Relaxed point defects in CaAl2As2O7 (R-3c)

Each is one defect in a periodic cell, named by the atoms that it adds and removes. Nearby atoms may have rearranged, and its site needn't be the most stable one. Unless it was free, the lattice is the bulk crystal's, which may come from another functional.

Ca in place of one O atom (Al16As16Ca9O55, charge +3, atomic moments summing to 0.5 μB), loosely relaxed in r2SCAN:
96
Lattice="-10.2714 0 0 -5.1357 -8.8953 0 -5.1357 -2.9651 15.0256" pbc="T T T"
O -5.834 -4.411 1.241
O -3.526 -2.618 1.245
O -6.221 -1.592 1.301
O -8.352 -8.828 1.442
O -8.688 -2.702 1.425
O -13.636 -8.929 1.46
O -13.996 -6.068 1.461
O -11.298 -1.484 1.47
O -11.315 -7.08 1.632
O -8.827 -5.987 1.728
O -11.003 -4.403 1.652
Al -5.163 -2.893 1.888
Al -12.977 -7.383 2.111
Al -10.311 -2.859 2.12
Al -7.901 -7.347 2.242
As -5.32 -5.791 2.175
As -7.687 -1.493 2.284
As -2.688 -1.451 2.269
As -10.435 -5.832 2.557
Ca -15.428 -8.88 3.093
O -5.142 -2.997 3.582
O -7.196 -7.674 3.775
O -13.383 -7.632 3.787
O -10.273 -2.374 3.791
As -10.225 -8.896 5.045
As -12.822 -4.452 5.061
As -7.674 -4.41 5.06
Al -5.105 -2.966 5.3
Al -12.9 -7.431 5.473
Al -7.605 -7.44 5.503
Al -10.245 -2.876 5.486
As -15.371 -8.901 5.762
O -11.189 -7.624 5.843
O -8.316 -5.879 5.861
O -11.235 -4.276 5.864
O -6.132 -4.269 5.945
O -3.452 -3.174 5.919
O -5.714 -1.415 5.93
O -8.722 -8.705 5.997
O -13.428 -5.837 6.011
O -8.582 -3.192 5.989
O -6.108 -7.632 6.442
O -13.787 -8.635 6.456
O -10.821 -1.494 6.467
Ca -10.232 -5.951 7.469
Ca -15.352 -5.813 7.614
Ca -7.565 -1.558 7.617
Ca -2.677 -1.515 7.612
O -12.224 -5.993 8.815
O -11.715 -3.133 8.841
O -11.913 -8.635 8.938
O -9.232 -7.63 8.945
O -7.077 -6.046 8.904
O -9.281 -4.212 8.858
O -14.38 -4.12 8.898
O -6.595 -3.241 8.937
O -14.659 -10.423 8.999
O -9.714 -10.421 9
O -17.041 -8.741 8.996
O -14.415 -7.539 9.03
Al -7.675 -4.508 9.546
Al -12.735 -4.429 9.473
Al -15.378 -8.917 9.613
Al -10.3 -8.873 9.635
As -7.683 -7.456 9.843
As -12.822 -7.363 9.824
As -10.199 -2.98 9.799
As -5.094 -2.993 9.879
O -7.678 -4.492 11.242
O -12.681 -4.45 11.163
O -15.421 -8.964 11.314
O -10.355 -8.885 11.336
As -15.485 -6.039 12.604
As -10.227 -5.975 12.635
As -18.014 -10.43 12.697
As -12.828 -10.326 12.761
Al -12.778 -4.532 12.835
Al -7.737 -4.431 12.925
Al -15.447 -8.963 12.991
Al -10.276 -8.887 13.026
O -14.427 -4.832 13.406
O -11.789 -5.829 13.522
O -9.383 -4.663 13.543
O -9.269 -10.226 13.626
O -14.936 -7.396 13.642
O -9.594 -7.356 13.611
O -6.658 -5.674 13.618
O -12.32 -2.988 13.601
O -7.107 -2.908 13.592
O -14.352 -10.161 13.707
O -17.063 -9.252 13.668
O -11.879 -9.166 13.771
Ca -15.325 -3.21 14.635
Ca -15.46 -11.832 14.9
Ca -17.924 -7.407 14.923
Ca -12.966 -7.346 14.901

Ca in place of one O atom (Al16As16Ca9O55, charge +1, atomic moments summing to 0.5 μB), loosely relaxed in r2SCAN:
96
Lattice="-10.2714 0 0 -5.1357 -8.8953 0 -5.1357 -2.9651 15.0256" pbc="T T T"
Ca -2.628 -4.49 0.015
Ca -7.715 -4.445 0.006
O -5.745 -4.476 1.22
O -3.518 -2.593 1.275
O -6.203 -1.67 1.301
O -8.304 -8.785 1.414
O -13.894 -6.051 1.373
O -13.59 -8.969 1.452
O -8.678 -2.747 1.457
O -11.277 -1.493 1.479
O -11.285 -7.166 1.589
O -8.858 -6.028 1.643
O -11.013 -4.441 1.647
Al -5.139 -2.999 1.92
Al -12.987 -7.362 2.069
Al -7.651 -7.238 2.102
Al -10.322 -2.893 2.11
As -5.457 -6.047 2.221
As -7.661 -1.522 2.286
As -2.689 -1.387 2.269
As -10.407 -5.908 2.504
Ca -15.4 -8.848 3.045
O -5.127 -2.871 3.621
O -7.249 -7.775 3.748
O -13.234 -7.695 3.778
O -10.29 -2.448 3.796
As -7.678 -4.408 5.037
As -10.251 -8.891 5.086
As -12.845 -4.451 5.069
Al -5.119 -2.947 5.32
Al -7.615 -7.464 5.429
Al -12.885 -7.44 5.459
Al -10.26 -2.897 5.479
As -15.378 -8.9 5.719
O -8.306 -5.893 5.827
O -11.191 -7.616 5.927
O -11.268 -4.275 5.912
O -8.731 -8.705 6.019
O -13.441 -5.852 6.01
O -6.151 -4.252 5.957
O -8.611 -3.223 6.022
O -3.48 -3.197 5.974
O -5.728 -1.41 5.997
O -13.802 -8.634 6.444
O -6.13 -7.65 6.419
O -10.822 -1.494 6.45
Ca -10.233 -5.931 7.432
Ca -5.104 -5.816 7.561
Ca -7.607 -1.567 7.581
Ca -2.668 -1.501 7.578
O -11.935 -8.632 8.904
O -9.238 -7.621 8.899
O -12.22 -5.974 8.856
O -7.097 -6.027 8.899
O -9.307 -4.195 8.886
O -14.415 -4.142 8.918
O -11.753 -3.124 8.893
O -14.696 -10.411 9.018
O -9.718 -10.428 8.959
O -17.053 -8.726 9.01
O -14.423 -7.525 9.015
O -6.627 -3.219 8.952
Al -12.773 -4.427 9.525
Al -15.389 -8.889 9.629
Al -10.309 -8.871 9.568
Al -7.694 -4.496 9.564
As -12.83 -7.37 9.821
As -7.711 -7.438 9.836
As -10.225 -2.965 9.831
As -5.111 -2.976 9.874
O -12.775 -4.433 11.217
O -15.398 -8.9 11.327
O -10.343 -8.869 11.26
O -7.694 -4.509 11.257
As -10.266 -5.931 12.634
As -17.948 -10.399 12.679
As -12.84 -10.354 12.713
As -15.452 -5.987 12.691
Al -12.815 -4.489 12.908
Al -15.412 -8.908 13.017
Al -10.267 -8.874 12.953
Al -7.733 -4.46 12.952
O -9.244 -10.207 13.525
O -9.608 -7.338 13.529
O -11.818 -5.808 13.532
O -14.464 -4.731 13.511
O -17.041 -9.196 13.648
O -6.675 -5.712 13.641
O -9.39 -4.652 13.55
O -12.268 -2.945 13.605
O -7.099 -2.917 13.56
O -14.351 -10.173 13.666
O -11.876 -9.171 13.659
O -14.849 -7.361 13.67
Ca -15.36 -3.03 14.751
Ca -15.424 -11.818 15.013

Ca in place of one O atom (Al16As16Ca9O55, charge -1, atomic moments summing to 0.4 μB), loosely relaxed in r2SCAN:
96
Lattice="-10.2714 0 0 -5.1357 -8.8953 0 -5.1357 -2.9651 15.0256" pbc="T T T"
O -10.854 -4.531 1.342
O -11.302 -1.686 1.31
O -8.251 -8.939 1.392
O -6.029 -7.121 1.384
O -8.715 -6.139 1.397
O -5.701 -4.474 1.362
O -8.599 -2.732 1.382
O -3.492 -2.69 1.399
O -6.153 -1.62 1.406
O -13.503 -8.933 1.525
O -13.797 -6.058 1.549
O -11.177 -7.222 1.551
Al -10.262 -2.972 1.942
Al -7.652 -7.404 2.042
Al -5.132 -2.928 2.035
Al -12.833 -7.417 2.182
As -10.243 -5.908 2.319
As -5.127 -5.88 2.327
As -7.695 -1.49 2.328
As -2.519 -1.478 2.291
O -10.434 -2.941 3.627
O -7.596 -7.489 3.732
O -5.132 -2.973 3.732
O -12.847 -7.451 3.885
As -7.609 -4.581 5.023
As -10.31 -8.933 5.218
As -12.873 -4.515 5.17
As -15.329 -8.932 5.254
Al -10.246 -3.051 5.304
Al -7.69 -7.487 5.429
Al -5.154 -2.989 5.441
Al -12.802 -7.448 5.592
O -8.549 -3.241 5.715
O -8.709 -8.793 6.044
O -8.305 -5.929 5.979
O -6.123 -4.364 6.01
O -11.299 -4.294 5.995
O -3.487 -3.219 6.044
O -10.722 -1.534 6.119
O -5.76 -1.465 6.091
O -13.863 -8.716 6.236
O -6.093 -7.783 6.166
O -11.154 -7.681 6.18
O -13.431 -5.892 6.176
Ca -12.744 -1.511 7.335
Ca -15.389 -6.018 7.6
Ca -10.213 -5.81 7.563
Ca -8.209 -1.863 7.641
O -9.12 -4.055 8.36
O -6.627 -3.169 8.799
O -9.624 -10.418 8.885
O -7.065 -5.988 8.938
O -14.466 -4.244 8.95
O -9.273 -7.563 8.972
O -12.2 -5.957 9.09
O -11.953 -2.941 9.073
O -12 -8.668 9.178
O -17.097 -8.677 9.273
O -14.458 -7.489 9.257
O -14.791 -10.283 9.355
Al -7.812 -4.391 9.396
Al -10.309 -8.877 9.538
Al -12.811 -4.41 9.615
As -5.198 -3.008 9.759
As -7.767 -7.248 9.963
Al -15.424 -8.785 10.114
As -12.87 -7.402 10.096
As -10.514 -2.655 10.352
Ca -18.183 -10.368 10.501
O -7.713 -4.392 11.115
O -9.873 -9.11 11.232
O -12.901 -4.027 11.318
As -12.833 -10.282 12.476
As -15.402 -5.895 12.629
As -10.259 -5.872 12.58
Al -15.353 -8.819 12.748
Al -7.688 -4.366 12.818
Al -10.163 -8.883 12.931
Al -12.854 -4.361 13.014
As -17.845 -10.323 13.121
O -11.852 -9.059 13.398
O -14.339 -10.153 13.457
O -14.767 -7.291 13.547
O -9.62 -7.289 13.489
O -11.816 -5.718 13.476
O -6.701 -5.71 13.48
O -9.339 -4.623 13.477
O -7.066 -2.847 13.486
O -14.496 -4.639 13.597
O -9.18 -10.03 13.89
O -16.823 -9.122 13.876
O -12.235 -2.939 13.913
Ca -12.816 -7.433 14.915
Ca -15.274 -11.779 15.007
Ca -10.331 -11.834 14.989
Ca -7.694 -7.347 15.003

Ca in place of one O atom (Al16As16Ca9O55, charge -3, atomic moments summing to 0.4 μB), loosely relaxed in r2SCAN:
96
Lattice="-10.2714 0 0 -5.1357 -8.8953 0 -5.1357 -2.9651 15.0256" pbc="T T T"
O -5.72 -4.492 1.228
O -10.848 -4.5 1.293
O -8.34 -8.947 1.389
O -6.061 -7.137 1.372
O -8.739 -6.13 1.399
O -3.471 -2.736 1.379
O -11.306 -1.613 1.374
O -6.163 -1.608 1.365
O -13.464 -8.929 1.487
O -13.835 -6.073 1.539
O -8.609 -2.745 1.488
O -11.224 -7.167 1.56
Al -5.149 -2.955 1.907
Al -7.687 -7.422 2.011
Al -10.302 -2.943 1.962
Al -12.871 -7.411 2.197
As -10.261 -5.861 2.306
As -5.185 -5.857 2.27
As -7.672 -1.469 2.333
As -2.571 -1.475 2.283
O -5.261 -3.092 3.599
O -10.549 -3.03 3.644
O -7.612 -7.507 3.706
O -12.937 -7.566 3.894
As -7.737 -4.712 5.008
As -10.348 -9.089 5.105
As -12.911 -4.806 5.143
As -15.414 -9.103 5.282
Al -10.382 -3.185 5.325
Al -5.24 -3.177 5.299
Al -7.712 -7.618 5.404
Al -12.863 -7.645 5.613
O -8.689 -3.395 5.738
O -8.719 -8.984 5.87
O -6.239 -4.477 5.944
O -3.582 -3.459 5.854
O -8.338 -6.08 5.989
O -11.392 -4.45 6.02
O -5.723 -1.638 6.001
O -11.183 -7.872 6.092
O -10.878 -1.678 6.149
O -13.917 -8.934 6.231
O -6.129 -7.904 6.158
O -13.502 -6.102 6.212
Ca -2.801 -1.844 7.211
Ca -10.004 -6.007 7.715
Ca -8.266 -2.072 7.681
Ca -15.55 -6.215 7.878
O -9.033 -4.146 8.485
O -9.659 -10.474 8.848
O -9.218 -7.809 8.773
O -14.38 -4.184 8.816
O -12.024 -8.565 9.009
O -11.999 -5.776 9.016
O -6.646 -3.054 8.988
O -12.076 -2.675 9.164
O -14.722 -10.259 9.384
Al -10.363 -8.897 9.389
O -16.552 -8.141 9.355
O -14.173 -7.253 9.437
O -6.727 -5.688 9.514
Al -12.757 -4.287 9.591
Al -7.795 -4.308 9.659
As -5.095 -3.022 9.793
As -12.526 -7.195 10.04
Ca -7.867 -9.478 10.071
Al -15.056 -8.668 10.154
As -10.636 -2.454 10.431
As -6.911 -7.014 10.857
O -10.103 -9.11 11.131
O -12.855 -4.31 11.301
O -7.966 -4.044 11.35
As -15.445 -5.815 12.511
As -12.817 -10.264 12.57
As -10.245 -5.775 12.647
Al -15.328 -8.784 12.699
As -17.896 -10.285 12.771
Al -10.202 -8.838 12.829
Al -12.874 -4.367 13.012
Al -7.719 -4.277 13.012
O -11.865 -8.979 13.432
O -9.613 -7.27 13.43
O -14.332 -10.078 13.528
O -14.809 -7.23 13.458
O -6.686 -5.613 13.548
O -16.871 -9.114 13.648
O -11.793 -5.683 13.566
O -12.167 -2.84 13.635
O -7.067 -2.755 13.645
O -9.179 -10.004 13.72
O -9.343 -4.614 13.694
O -14.414 -4.553 13.787
Ca -12.907 -7.355 14.839
Ca -10.232 -11.785 14.945
Ca -7.678 -7.389 14.863
Ca -15.384 -11.681 14.956

Ca in place of one Al atom (Al15As16Ca9O56, charge -1), loosely relaxed in r2SCAN:
96
Lattice="-10.2714 0 0 -5.1357 -8.8953 0 -5.1357 -2.9651 15.0256" pbc="T T T"
Ca -10.272 -0.002 0.013
O -5.743 -4.537 1.244
O -3.469 -2.709 1.248
O -6.189 -1.653 1.249
O -13.469 -8.95 1.472
O -8.329 -8.949 1.497
O -11.221 -7.162 1.52
O -6.056 -7.192 1.472
O -13.855 -6.105 1.501
O -8.731 -6.14 1.516
O -10.858 -4.494 1.511
O -8.627 -2.74 1.496
O -11.287 -1.651 1.472
Al -5.134 -2.967 1.791
Al -12.865 -7.424 2.158
Al -7.681 -7.432 2.155
Al -10.266 -2.939 2.152
As -5.169 -5.874 2.306
As -7.638 -1.483 2.306
As -2.601 -1.54 2.306
As -10.271 -5.93 2.413
O -5.134 -2.969 3.482
O -12.89 -7.504 3.858
O -7.6 -7.413 3.854
O -10.319 -2.88 3.85
As -10.223 -8.809 5.121
As -12.794 -4.535 5.118
As -7.804 -4.448 5.121
Al -5.137 -2.966 5.164
As -15.406 -8.894 5.358
Al -12.862 -7.46 5.569
Al -7.653 -7.411 5.565
Al -10.301 -2.925 5.561
O -6.184 -4.217 5.842
O -3.531 -3.248 5.844
O -5.698 -1.433 5.839
O -8.726 -8.721 6.092
O -11.195 -7.691 6.129
O -13.458 -5.874 6.097
O -8.288 -5.853 6.124
O -11.334 -4.253 6.119
O -8.631 -3.201 6.097
O -13.868 -8.748 6.274
O -6.035 -7.637 6.272
O -10.914 -1.41 6.264
Ca -5.195 -5.577 7.539
Ca -2.836 -1.709 7.536
Ca -7.371 -1.612 7.536
Ca -10.269 -5.927 7.597
O -10.255 -10.356 8.773
O -14.113 -3.729 8.777
O -6.446 -3.699 8.779
O -7.366 -9.004 8.934
O -9.059 -1.874 8.938
Ca -15.401 -8.885 8.968
O -12.209 -8.47 9.018
O -14.387 -6.89 8.952
O -7.106 -6.334 9.015
O -11.504 -2.981 9.02
O -9.524 -7.549 9.07
O -12.041 -5.765 9.073
O -9.243 -4.469 9.072
Al -10.596 -8.82 9.621
Al -7.606 -4.764 9.624
Al -12.613 -4.202 9.623
As -5.134 -2.962 9.751
As -7.917 -7.69 9.907
As -12.965 -7.084 9.911
As -9.924 -3.008 9.91
O -15.412 -8.891 11.147
O -10.386 -9.057 11.294
O -7.508 -4.469 11.298
O -12.921 -4.274 11.296
As -10.275 -5.936 12.634
As -17.978 -10.392 12.705
As -12.834 -10.382 12.705
As -15.418 -5.932 12.705
Al -15.41 -8.898 12.822
Al -10.286 -8.913 12.982
Al -7.689 -4.457 12.986
Al -12.848 -4.435 12.984
O -9.633 -7.353 13.535
O -11.824 -5.781 13.534
O -9.369 -4.669 13.532
O -14.38 -10.161 13.578
O -17.017 -9.162 13.581
O -11.92 -9.143 13.641
O -14.832 -7.377 13.584
O -6.675 -5.757 13.644
O -14.472 -4.714 13.65
O -12.232 -2.906 13.647
O -9.233 -10.177 13.651
O -7.122 -2.912 13.657
Ca -15.387 -11.773 14.988
Ca -17.91 -7.482 14.988
Ca -12.928 -7.442 14.988

Ca in place of one As atom (Al16As15Ca9O56, charge -1), loosely relaxed in r2SCAN:
96
Lattice="-10.2714 0 0 -5.1357 -8.8953 0 -5.1357 -2.9651 15.0256" pbc="T T T"
Ca -10.279 -8.878 0.004
Ca -7.715 -4.465 0.005
Ca -12.819 -4.449 0.004
O -13.452 -8.956 1.391
O -8.32 -8.959 1.397
O -6.054 -7.171 1.392
O -13.868 -6.101 1.397
O -5.755 -4.497 1.396
O -8.619 -2.725 1.4
O -3.493 -2.735 1.4
O -11.299 -1.658 1.393
O -6.15 -1.658 1.398
O -11.206 -7.165 1.502
O -8.729 -6.123 1.505
O -10.87 -4.499 1.5
Al -5.133 -2.964 2.047
Al -12.873 -7.413 2.073
Al -7.68 -7.442 2.073
Al -10.253 -2.932 2.073
As -5.137 -5.915 2.306
As -7.688 -1.482 2.307
As -2.573 -1.489 2.308
As -10.27 -5.928 2.409
O -5.136 -2.964 3.738
O -7.523 -7.587 3.754
O -13.073 -7.474 3.754
O -10.207 -2.729 3.754
Ca -15.412 -8.895 4.809
As -7.765 -4.372 5.147
As -10.18 -8.884 5.151
As -12.882 -4.533 5.151
Al -5.139 -2.965 5.448
Al -12.814 -7.511 5.476
Al -7.63 -7.343 5.476
Al -10.373 -2.937 5.476
O -11.095 -7.574 5.936
O -8.437 -5.823 5.93
O -11.287 -4.395 5.931
O -13.614 -8.877 6.081
O -8.694 -8.64 6.088
O -6.05 -7.352 6.089
O -13.411 -5.943 6.088
O -6.247 -4.188 6.085
O -3.528 -3.312 6.092
O -8.72 -3.211 6.091
O -11.157 -1.563 6.082
O -5.644 -1.395 6.088
Ca -10.272 -5.928 7.446
Ca -5.134 -5.936 7.448
Ca -7.715 -1.481 7.448
Ca -2.563 -1.475 7.448
O -11.904 -8.648 8.937
O -9.249 -7.583 8.944
O -12.217 -5.985 8.94
O -7.1 -5.981 8.94
O -9.348 -4.215 8.941
O -11.81 -3.154 8.944
O -14.786 -10.441 8.965
O -9.657 -10.438 8.977
O -17.058 -8.658 8.965
O -14.378 -7.581 8.966
O -14.484 -4.204 8.977
O -6.672 -3.14 8.979
Al -15.407 -8.893 9.555
Al -10.27 -8.891 9.566
Al -12.838 -4.449 9.567
Al -7.706 -4.444 9.567
As -12.83 -7.411 9.834
As -7.706 -7.404 9.836
As -10.273 -2.97 9.837
As -5.134 -2.963 9.869
O -15.407 -8.895 11.267
O -10.275 -8.873 11.272
O -12.819 -4.459 11.274
O -7.722 -4.458 11.274
As -17.97 -10.388 12.689
As -12.839 -10.373 12.689
As -15.416 -5.938 12.689
As -10.273 -5.934 12.699
Al -15.41 -8.897 12.956
Al -10.266 -8.889 12.962
Al -12.837 -4.461 12.963
Al -7.716 -4.447 12.963
O -14.372 -10.183 13.612
O -9.242 -10.199 13.586
O -17.043 -9.152 13.611
O -11.908 -9.136 13.599
O -14.814 -7.357 13.616
O -9.648 -7.353 13.61
O -11.816 -5.764 13.608
O -6.681 -5.745 13.6
O -14.485 -4.693 13.587
O -9.356 -4.681 13.607
O -12.232 -2.916 13.604
O -7.094 -2.905 13.592
Ca -5.135 -2.965 14.99

Al in place of one O atom (Al17As16Ca8O55, charge +1), loosely relaxed in r2SCAN:
96
Lattice="-10.2714 0 0 -5.1357 -8.8953 0 -5.1357 -2.9651 15.0256" pbc="T T T"
O -5.983 -4.498 1.266
O -3.644 -2.744 1.344
O -13.625 -8.97 1.438
O -8.335 -8.992 1.373
O -8.836 -6.172 1.426
O -6.305 -1.659 1.388
O -11.298 -7.248 1.473
Al -5.575 -6.165 1.484
O -14.013 -6.058 1.5
O -8.776 -2.715 1.474
O -11.414 -1.777 1.535
O -10.976 -4.567 1.563
Al -12.966 -7.44 1.941
Al -5.303 -3.036 1.933
Al -7.715 -7.444 2.023
Al -10.364 -3.03 2.224
As -7.803 -1.494 2.341
As -2.738 -1.54 2.327
As -10.325 -6.021 2.39
As -4.162 -5.653 3.502
O -5.262 -3.053 3.648
O -7.778 -7.542 3.723
O -13.156 -7.156 3.691
O -10.226 -3.017 3.912
As -10.188 -8.9 5.115
As -15.389 -8.922 5.154
As -12.583 -4.35 5.198
As -7.624 -4.416 5.156
Al -5.068 -2.967 5.349
Al -12.828 -7.365 5.442
Al -7.663 -7.398 5.413
Al -10.156 -2.951 5.62
O -11.167 -7.612 5.917
O -3.394 -3.12 5.92
O -13.806 -8.702 5.999
O -6.009 -7.631 6.016
O -13.433 -5.8 5.99
O -8.244 -5.847 6.041
O -6.046 -4.29 6.016
O -5.676 -1.424 6.006
O -8.723 -8.654 6.106
O -8.479 -3.171 6.13
O -10.807 -1.39 6.159
O -11.188 -4.2 6.353
Ca -17.962 -10.362 7.514
Ca -12.735 -10.343 7.514
Ca -10.163 -5.985 7.533
Ca -15.385 -5.922 7.503
O -14.71 -10.437 8.934
O -9.637 -10.426 8.946
O -17 -8.638 8.892
O -11.844 -8.622 8.927
O -14.336 -7.597 8.924
O -12.197 -5.977 8.859
O -7.07 -5.989 8.902
O -14.419 -4.178 8.852
O -9.326 -4.212 8.919
O -6.634 -3.153 8.908
O -9.206 -7.601 9.032
O -11.777 -3.073 8.979
Al -15.367 -8.907 9.541
Al -12.785 -4.429 9.505
Al -7.679 -4.445 9.529
Al -10.238 -8.908 9.637
As -12.79 -7.378 9.809
As -7.624 -7.413 9.847
As -10.213 -2.953 9.843
As -5.092 -2.986 9.808
O -15.462 -8.937 11.24
O -12.816 -4.503 11.202
O -7.681 -4.464 11.226
O -10.301 -8.998 11.334
As -15.484 -6.002 12.622
As -12.886 -10.361 12.713
As -10.283 -6.016 12.666
As -18.1 -10.455 12.757
Al -15.508 -8.975 12.932
Al -12.838 -4.523 12.891
Al -7.762 -4.444 12.912
Al -10.32 -8.947 13.029
O -11.833 -5.826 13.547
O -14.478 -4.809 13.511
O -9.396 -4.719 13.536
O -14.444 -10.233 13.59
O -17.132 -9.214 13.619
O -14.958 -7.417 13.58
O -9.65 -7.409 13.617
O -6.697 -5.695 13.592
O -12.304 -2.987 13.616
O -7.148 -2.917 13.579
O -9.338 -10.262 13.746
O -11.97 -9.136 13.674
Ca -15.51 -3.302 14.947
Ca -7.675 -7.353 15.003
Ca -13.055 -7.349 14.985
Ca -10.304 -3.017 14.999

Al in place of one O atom (Al17As16Ca8O55, charge +3), relaxed in r2SCAN:
96
Lattice="-10.2714 0 0 -5.1357 -8.8953 0 -5.1357 -2.9651 15.0256" pbc="T T T"
Ca -2.881 -4.313 0.016
Ca -7.424 -4.207 0.029
Ca -5.072 -0.358 0.015
O -13.421 -8.977 1.417
O -6.031 -7.158 1.432
O -5.595 -4.53 1.429
O -3.543 -2.585 1.425
O -6.249 -1.793 1.414
O -11.321 -1.663 1.426
O -8.306 -8.892 1.459
O -11.077 -7.117 1.468
O -13.807 -6.139 1.461
O -8.817 -6.043 1.451
O -10.882 -4.61 1.489
O -8.675 -2.752 1.498
Al -12.78 -7.449 2.036
Al -7.681 -7.349 2.037
Al -10.324 -2.972 2.073
Al -5.126 -2.968 2.09
As -5.065 -5.969 2.363
As -7.743 -1.502 2.367
As -2.558 -1.41 2.359
As -10.251 -5.927 2.574
O -12.778 -7.518 3.742
O -7.647 -7.295 3.746
O -10.4 -2.912 3.781
O -5.131 -2.949 3.754
As -15.416 -8.907 4.948
As -10.225 -8.871 5.138
As -12.846 -4.517 5.143
As -7.783 -4.418 5.15
Al -12.83 -7.477 5.446
Al -5.144 -2.971 5.418
Al -7.664 -7.373 5.451
Al -10.339 -2.942 5.486
O -13.962 -8.784 6.034
O -8.686 -8.689 6.023
O -13.456 -5.938 6.03
O -11.189 -7.683 6.072
O -5.968 -7.71 6.05
O -8.314 -5.853 6.081
O -11.335 -4.277 6.077
O -6.265 -4.161 6.069
O -3.562 -3.355 6.092
O -8.693 -3.182 6.065
O -5.601 -1.41 6.094
O -10.884 -1.306 6.101
Ca -10.283 -5.946 7.523
Ca -5.087 -5.584 7.479
Ca -7.443 -1.691 7.488
Ca -2.932 -1.603 7.493
Al -15.439 -8.908 7.641
O -17.056 -8.773 8.435
O -14.501 -7.559 8.41
O -14.707 -10.343 8.489
O -11.983 -8.619 8.792
O -7.092 -6.064 8.796
O -11.765 -3.107 8.794
O -9.322 -4.157 8.95
O -9.801 -10.415 9.036
O -9.23 -7.649 8.962
O -12.317 -5.984 8.951
O -14.418 -4.101 9.015
O -6.642 -3.262 9.006
As -13.113 -7.478 9.547
Al -10.393 -8.839 9.599
As -7.536 -7.603 9.573
Al -7.701 -4.569 9.576
Al -12.761 -4.378 9.584
As -10.216 -2.735 9.573
As -5.158 -2.968 9.975
Al -15.293 -8.985 11.17
O -10.614 -8.884 11.274
O -7.558 -4.707 11.253
O -12.683 -4.176 11.259
As -10.256 -5.934 12.557
Al -10.375 -8.947 12.948
Al -7.593 -4.519 12.931
Al -12.819 -4.326 12.938
As -13.089 -10.311 12.981
As -17.774 -10.178 12.973
As -15.309 -6.195 12.969
O -9.776 -7.374 13.516
O -11.75 -5.629 13.504
O -9.249 -4.795 13.515
O -9.205 -10.143 13.561
O -14.428 -4.747 13.58
O -7.144 -2.911 13.559
O -11.97 -9.167 13.747
O -6.604 -5.795 13.712
O -12.206 -2.836 13.725
O -14.473 -10.248 14.114
O -17.027 -9.033 14.134
O -14.698 -7.422 14.128
Al -15.393 -8.901 14.899
Ca -15.391 -2.97 14.998

Al in place of one O atom (Al17As16Ca8O55, charge -1), loosely relaxed in r2SCAN:
96
Lattice="-10.2714 0 0 -5.1357 -8.8953 0 -5.1357 -2.9651 15.0256" pbc="T T T"
Ca -7.75 -4.452 0.014
Ca -10.221 -8.879 0.052
O -13.928 -6.201 1.102
O -5.851 -4.416 1.317
O -8.241 -8.896 1.422
O -8.776 -6.126 1.446
O -8.653 -2.703 1.416
O -3.544 -2.67 1.387
O -11.318 -1.689 1.404
O -6.201 -1.6 1.402
O -13.541 -8.941 1.515
O -11.231 -7.218 1.528
O -10.917 -4.529 1.458
Al -5.302 -6.019 1.752
Al -12.944 -7.337 1.958
Al -5.193 -2.966 2.012
Al -7.57 -7.327 2.07
Al -10.288 -2.976 2.063
As -7.715 -1.482 2.345
As -2.587 -1.461 2.315
As -10.28 -5.945 2.385
O -13.06 -7.034 3.715
O -5.237 -2.856 3.709
O -7.755 -7.428 3.783
O -10.223 -2.948 3.752
As -4.574 -6.092 4.096
As -10.264 -9.074 5.08
As -15.49 -8.772 5.135
As -12.751 -4.485 5.235
As -7.776 -4.502 5.157
Al -5.151 -3.079 5.392
Al -12.826 -7.388 5.452
Al -7.799 -7.449 5.489
Al -10.23 -2.879 5.452
O -11.17 -7.765 5.886
O -8.769 -8.833 6.027
O -13.869 -8.694 5.984
O -6.202 -4.371 6.023
O -8.577 -3.177 6.047
O -8.438 -5.893 6.082
O -3.521 -3.275 6.07
O -5.764 -1.533 6.065
O -10.849 -1.375 6.099
O -6.214 -7.732 6.23
O -11.221 -4.114 6.192
O -13.005 -5.894 6.384
Ca -15.335 -5.988 7.408
Ca -10.47 -5.936 7.435
Ca -12.78 -1.545 7.438
Ca -7.727 -1.477 7.44
O -9.242 -7.603 8.848
O -14.8 -10.481 8.939
O -9.648 -10.464 8.889
O -11.907 -8.654 8.858
O -14.383 -7.644 8.922
O -7.048 -6.024 8.88
O -14.491 -4.252 8.937
O -9.357 -4.261 8.888
O -6.686 -3.165 8.862
O -17.075 -8.719 8.955
O -11.825 -3.191 8.983
O -12.219 -6.025 9.111
Al -10.261 -8.909 9.479
Al -7.7 -4.486 9.483
Al -15.427 -8.939 9.556
Al -12.871 -4.468 9.634
As -7.721 -7.423 9.779
As -10.255 -3.029 9.83
As -5.159 -2.978 9.787
As -12.857 -7.506 9.866
O -10.309 -8.88 11.181
O -7.702 -4.46 11.19
O -15.409 -8.915 11.256
O -12.915 -4.385 11.328
As -10.297 -5.945 12.648
As -17.955 -10.429 12.679
As -12.849 -10.383 12.669
As -15.412 -5.94 12.678
Al -10.271 -8.915 12.878
Al -7.727 -4.461 12.887
Al -15.43 -8.912 12.951
Al -12.852 -4.458 13.019
O -9.284 -10.269 13.465
O -9.646 -7.377 13.513
O -6.699 -5.754 13.54
O -9.364 -4.693 13.537
O -7.105 -2.931 13.546
O -14.38 -10.196 13.589
O -17.068 -9.156 13.588
O -11.897 -9.154 13.564
O -14.835 -7.369 13.588
O -11.825 -5.786 13.575
O -14.498 -4.722 13.636
O -12.244 -2.922 13.668
Ca -7.736 -7.405 15.015
Ca -15.426 -3.02 14.995
